Relaxed point defects in ZrTa5C6 (C2/m)

Each is one defect in a periodic cell, named by the atoms that it adds and removes. Nearby atoms may have rearranged, and its site needn't be the most stable one. Unless it was free, the lattice is the bulk crystal's, which may come from another functional.

P in place of one C atom (C35PTa30Zr6), relaxed in r2SCAN:
72
Lattice="3.6807 0 -10.3844 10.1026 -4.7716 -5.1842 -20.2051 0 10.3685" pbc="T T T"
C 8.31 -4.766 -11.687
Zr 6.439 -4.764 -10.394
C 4.568 -4.767 -9.081
C 1.837 -3.128 -9.099
C 7.363 -3.149 -9.059
C 4.615 -1.614 -9.074
C 1.787 -0.038 -9.121
Ta 2.704 -4.612 -7.864
Ta 8.272 -4.748 -7.788
Ta 0.001 -3.18 -7.774
Ta 5.508 -3.175 -7.793
Ta 2.784 -1.584 -7.798
Ta -0.002 -0.031 -7.779
C 0.959 -4.768 -6.488
C 6.465 -4.768 -6.513
C -1.841 -3.157 -6.518
C 3.665 -3.148 -6.512
C 0.908 -1.619 -6.514
Zr -0.919 -4.764 -5.194
Ta -3.669 -3.181 -5.217
Ta 1.836 -3.167 -5.198
Ta 7.342 -3.171 -5.229
Ta -6.43 -1.595 -5.192
Ta -0.931 -1.589 -5.175
Ta 4.572 -1.595 -5.186
Zr 4.645 -4.689 -5.121
C -2.787 -4.77 -3.888
C 2.724 -4.763 -3.869
C -5.488 -3.157 -3.881
C 0.026 -3.149 -3.866
C -8.241 -1.621 -3.877
C -2.691 -1.615 -3.902
C 2.772 -1.617 -3.855
C -0.023 0 -3.884
C 5.541 -3.132 -3.838
Ta -7.435 -3.334 -2.708
Ta -4.436 -1.569 -2.695
Ta -1.828 -3.198 -2.602
Ta 3.664 -3.189 -2.582
Ta -10.091 -1.574 -2.618
Ta 0.93 -1.578 -2.606
C -6.394 -4.771 -1.316
C -0.886 -4.766 -1.308
C -9.201 -3.163 -1.328
C -3.683 -3.16 -1.341
C 1.821 -3.145 -1.324
C -11.953 -1.621 -1.327
P -6.454 -1.636 -1.347
C -0.928 -1.619 -1.344
Ta -11.012 -3.182 -0.013
Ta 0.011 -3.177 -0.015
Ta -13.771 -1.592 0.008
Ta -2.74 -1.602 0.022
Zr 0.005 -0.007 -0.019
Ta -5.432 -3.283 0.113
Ta -8.379 -1.581 0.135
C -7.33 -3.158 1.332
C -10.132 -1.611 1.343
C -4.585 -1.621 1.325
Ta -9.19 -3.19 2.599
Ta -11.913 -1.583 2.572
Ta -6.426 -1.587 2.601
Ta -14.699 -0.012 2.581
Ta -9.186 0 2.601
C -11.036 -3.154 3.86
C -13.791 -1.617 3.852
C -8.281 -1.617 3.865
Zr -18.358 -0.002 5.177
Zr -12.854 -0.013 5.165
C -14.7 -0.036 6.52
Ta -16.536 -0.001 7.786
C -18.333 -0.005 9.063
